Relaxed structures: P6/mmm TaB2(10-12) on F-43m ZnTe(100)

2 cells of TaB2(10-12) on 2 of ZnTe(100), with [10-1-1] along [001]; the film is strained by −1.3% and −3.1% in the plane and +1.0% along its normal. The learned potential PET-MAD placed the film on the substrate, for up to three pairs of terminations. DFT then relaxed up to 6 Å on each side of the interface, with the rest of the substrate held and the rest of the film rigid, and the same atoms of each slab alone.

The interface (32 B, 16 Ta, 12 Te and 12 Zn atoms), relaxed in r2SCAN+rVV10:
72
Lattice="4.303 4.303 0 -4.303 4.303 0 0 0 43.2" pbc="T T F"
Zn -0.003 0.005 7.48
Te 0.002 2.439 7.528
Te 0.004 6.177 7.524
Zn -2.15 2.154 9.119
Zn -2.147 6.455 9.117
Te -2.165 4.304 10.655
Te 2.165 4.303 10.655
Zn 0 0 12.18
Zn 0 4.303 12.18
Te 0 2.151 13.701
Te 0 6.455 13.701
Zn -2.151 2.151 15.222
Zn 2.151 2.151 15.222
Te -2.151 4.303 16.744
Te 2.151 4.303 16.744
Zn 0 0 18.265
Zn 0 4.303 18.265
Te 0.019 2.179 19.739
Te 0.014 6.446 19.823
Zn -2.066 2.129 21.294
Zn 2.116 2.126 21.287
Te -2.325 4.281 22.782
Te 2.32 4.334 22.934
Zn -0.147 5.257 23.984
Ta 0.064 8.35 25.076
Ta 2.163 6.211 25.2
B -0.542 3.524 25.628
B -2.664 5.659 25.641
B 0.091 1.969 25.733
B -2.121 4.076 25.991
Ta 1.624 3.505 26.616
Ta -0.538 5.664 26.608
B 3.279 5.159 26.931
B 1.109 7.303 26.977
B 1.673 5.707 27.44
B -0.489 7.864 27.41
Ta -1.015 3.021 27.951
Ta -3.178 5.17 27.964
B 0.62 4.665 28.412
B -1.537 6.818 28.411
B 1.173 3.065 28.87
B -0.98 5.219 28.885
Ta 2.801 4.7 29.354
Ta 0.642 6.844 29.352
B 0.124 2.022 29.836
B -2.027 4.171 29.828
B -1.463 2.584 30.307
B -3.617 4.736 30.308
Ta 0.16 4.21 30.781
Ta -1.992 6.362 30.781
B 1.801 5.851 31.238
B -0.351 8.003 31.238
B 2.359 4.258 31.701
B 0.207 6.409 31.701
Ta -0.318 1.58 32.206
Ta -2.469 3.731 32.206
B 1.316 3.216 32.648
B -0.835 5.367 32.648
B -0.294 3.756 33.115
B -2.446 5.908 33.115
Ta 1.368 5.415 33.553
Ta -0.783 7.567 33.553
B -1.329 2.72 34.211
B -3.48 4.872 34.211
B -0.757 1.14 34.687
B -2.908 3.292 34.687
Ta 0.915 2.813 34.916
Ta -1.236 4.965 34.916
B 2.487 4.385 35.53
B 0.336 6.537 35.53
B 0.865 4.912 35.778
B -1.287 7.064 35.778

The strained slab of P6/mmm TaB2(10-12) alone (32 B and 16 Ta atoms), relaxed in r2SCAN+rVV10:
48
Lattice="4.303 4.303 0 -4.303 4.303 0 0 0 24" pbc="T T F"
Ta 2.213 6.321 6.758
Ta 0.061 8.472 6.758
B 0.189 2.146 6.896
B -1.962 4.297 6.896
B -0.452 3.656 7.048
B -2.604 5.807 7.048
Ta 1.663 3.62 8.03
Ta -0.488 5.771 8.03
B 3.311 5.268 8.481
B 1.159 7.419 8.481
B 1.701 5.809 8.936
B -0.451 7.96 8.936
Ta -0.98 3.128 9.422
Ta -3.131 5.28 9.422
B 0.649 4.758 9.875
B -1.502 6.909 9.875
B 1.204 3.161 10.335
B -0.947 5.312 10.335
Ta 2.838 4.795 10.815
Ta 0.687 6.947 10.815
B 0.164 2.121 11.281
B -1.987 4.272 11.281
B -1.423 2.685 11.776
B -3.574 4.837 11.776
Ta 0.202 4.31 12.254
Ta -1.949 6.462 12.254
B 1.843 5.952 12.711
B -0.308 8.103 12.711
B 2.401 4.358 13.174
B 0.249 6.509 13.174
Ta -0.275 1.68 13.679
Ta -2.427 3.831 13.679
B 1.359 3.316 14.12
B -0.793 5.467 14.12
B -0.252 3.857 14.588
B -2.403 6.008 14.588
Ta 1.411 5.516 15.025
Ta -0.741 7.667 15.025
B -1.286 2.82 15.684
B -3.438 4.972 15.684
B -0.714 1.24 16.16
B -2.866 3.392 16.16
Ta 0.958 2.914 16.389
Ta -1.194 5.065 16.389
B 2.53 4.486 17.003
B 0.378 6.637 17.003
B 0.907 5.012 17.251
B -1.244 7.164 17.251

The interface (32 B, 16 Ta, 12 Te and 12 Zn atoms), relaxed in r2SCAN+rVV10:
72
Lattice="4.303 4.303 0 -4.303 4.303 0 0 0 43.2" pbc="T T F"
Te 0.006 6.438 6.666
Zn -1.569 6.461 8.593
Zn 1.576 6.464 8.598
Te -2.152 4.312 9.989
Te 2.153 4.307 9.987
Zn 0 0.021 11.528
Zn 0.001 4.281 11.525
Te 0 2.151 13.039
Te 0 6.455 13.039
Zn -2.151 2.151 14.56
Zn 2.151 2.151 14.56
Te -2.151 4.303 16.082
Te 2.151 4.303 16.082
Zn 0 0 17.603
Zn 0 4.303 17.603
Te 0 2.151 19.124
Te 0 6.455 19.124
Zn 2.184 6.416 20.581
Zn 2.108 2.178 20.709
Te -2.22 4.199 22.136
Te 2.089 4.402 22.219
Zn -0.256 4.895 23.743
Zn -0.071 7.808 23.692
Te 0.902 2.107 24.633
Ta -0.928 6.474 26.003
Ta 1.094 4.427 26.1
B 1.33 6.692 26.19
B -3.725 3.822 26.444
B -1.559 1.647 26.505
B 3.289 4.36 26.766
Ta 0.575 1.649 27.404
Ta -1.601 3.775 27.449
B 2.225 3.292 27.83
B 0.036 5.423 27.88
B 0.61 3.833 28.299
B -1.547 5.985 28.273
Ta 2.223 5.449 28.811
Ta 0.066 7.605 28.807
B -0.442 2.777 29.257
B -2.602 4.933 29.254
B 0.117 1.189 29.747
B -2.048 3.331 29.711
Ta 1.738 2.807 30.19
Ta -0.413 4.963 30.21
B 3.371 4.448 30.666
B 1.217 6.596 30.679
B 1.779 5.006 31.156
B -0.371 7.156 31.152
Ta -0.897 2.329 31.635
Ta -3.049 4.48 31.635
B 0.744 3.97 32.092
B -1.408 6.122 32.092
B 1.302 2.376 32.555
B -0.85 4.528 32.555
Ta 2.929 4.001 33.06
Ta 0.777 6.153 33.06
B 0.26 1.335 33.502
B -1.892 3.486 33.502
B -1.351 1.875 33.969
B -3.503 4.027 33.969
Ta 0.311 3.534 34.407
Ta -1.84 5.686 34.407
B 1.917 5.142 35.065
B -0.234 7.293 35.065
B 2.49 3.562 35.541
B 0.338 5.713 35.541
Ta -0.142 0.932 35.77
Ta -2.293 3.084 35.77
B 1.431 2.504 36.384
B -0.721 4.656 36.384
B -0.192 3.031 36.632
B -2.344 5.182 36.632

The interface (32 B, 16 Ta, 12 Te and 12 Zn atoms), relaxed in r2SCAN+rVV10:
72
Lattice="4.303 4.303 0 -4.303 4.303 0 0 0 43.2" pbc="T T F"
Te 0.006 6.438 6.741
Zn -1.569 6.461 8.667
Zn 1.576 6.464 8.672
Te -2.152 4.312 10.063
Te 2.153 4.307 10.061
Zn 0 0.021 11.602
Zn 0.001 4.281 11.599
Te 0 2.151 13.113
Te 0 6.455 13.113
Zn -2.151 2.151 14.634
Zn 2.151 2.151 14.634
Te -2.151 4.303 16.156
Te 2.151 4.303 16.156
Zn 0 0 17.677
Zn 0 4.303 17.677
Te 0 2.151 19.198
Te 0 6.455 19.198
Zn -2.137 2.207 20.735
Zn -2.197 6.395 20.691
Te 2.41 4.241 22.213
Te -1.9 4.339 22.211
Zn 0.379 8.164 23.759
Te -0.244 2.377 24.434
Zn 1.229 4.592 24.482
B 0.578 7.591 25.825
B 2.684 5.392 25.872
B 3.281 3.825 26.207
B 1.105 5.989 26.185
Ta 0.612 1.139 26.852
Ta -1.562 3.304 26.852
B 2.249 2.803 27.117
B 0.095 4.952 27.141
B 0.674 3.376 27.624
B -1.488 5.519 27.564
Ta 2.286 4.996 28.21
Ta 0.137 7.149 28.162
B -0.371 2.331 28.623
B -2.517 4.487 28.648
B 0.171 0.721 29.11
B -1.982 2.875 29.111
Ta 1.802 2.349 29.606
Ta -0.353 4.505 29.61
B 3.433 3.979 30.061
B 1.279 6.135 30.065
B 1.833 4.534 30.541
B -0.321 6.683 30.54
Ta -0.841 1.859 30.976
Ta -2.992 4.011 31.002
B 0.791 3.491 31.489
B -1.361 5.643 31.489
B 1.358 1.907 31.958
B -0.793 4.059 31.958
Ta 2.991 3.538 32.45
Ta 0.839 5.69 32.45
B 0.325 0.874 32.893
B -1.827 3.025 32.893
B -1.275 1.426 33.358
B -3.426 3.577 33.358
Ta 0.361 3.058 33.831
Ta -1.791 5.21 33.831
B 1.984 4.685 34.318
B -0.168 6.837 34.318
B 2.522 3.072 34.786
B 0.371 5.223 34.786
Ta -0.113 0.435 35.193
Ta -2.265 2.587 35.193
B 1.449 1.997 35.995
B -0.703 4.149 35.995
B -0.117 2.582 36.16
B -2.268 4.733 36.16
Ta 1.534 4.236 36.516
Ta -0.617 6.387 36.516

The strained slab of P6/mmm TaB2(10-12) alone (32 B and 16 Ta atoms), relaxed in r2SCAN+rVV10:
48
Lattice="4.303 4.303 0 -4.303 4.303 0 0 0 24" pbc="T T F"
B 2.807 5.485 6.692
B 0.656 7.637 6.692
B 3.342 3.868 6.946
B 1.19 6.02 6.946
Ta 0.621 1.148 7.572
Ta -1.53 3.299 7.572
B 2.289 2.815 7.815
B 0.138 4.967 7.815
B 0.711 3.389 8.304
B -1.44 5.54 8.304
Ta 2.312 4.99 8.951
Ta 0.161 7.142 8.951
B -0.33 2.348 9.354
B -2.482 4.5 9.354
B 0.206 0.732 9.824
B -1.946 2.884 9.824
Ta 1.833 2.359 10.338
Ta -0.319 4.511 10.338
B 3.47 3.997 10.801
B 1.319 6.149 10.801
B 1.869 4.547 11.28
B -0.283 6.698 11.28
Ta -0.802 1.876 11.722
Ta -2.953 4.028 11.722
B 0.826 3.505 12.224
B -1.325 5.656 12.224
B 1.394 1.921 12.693
B -0.758 4.072 12.693
Ta 3.026 3.552 13.185
Ta 0.875 5.704 13.185
B 0.36 0.888 13.629
B -1.791 3.039 13.629
B -1.24 1.439 14.093
B -3.391 3.591 14.093
Ta 0.396 3.072 14.566
Ta -1.756 5.223 14.566
B 2.019 4.699 15.054
B -0.132 6.85 15.054
B 2.558 3.086 15.521
B 0.406 5.237 15.521
Ta -0.078 0.449 15.928
Ta -2.229 2.6 15.928
B 1.484 2.011 16.73
B -0.667 4.162 16.73
B -0.081 2.595 16.896
B -2.233 4.747 16.896
Ta 1.57 4.249 17.252
Ta -0.582 6.401 17.252
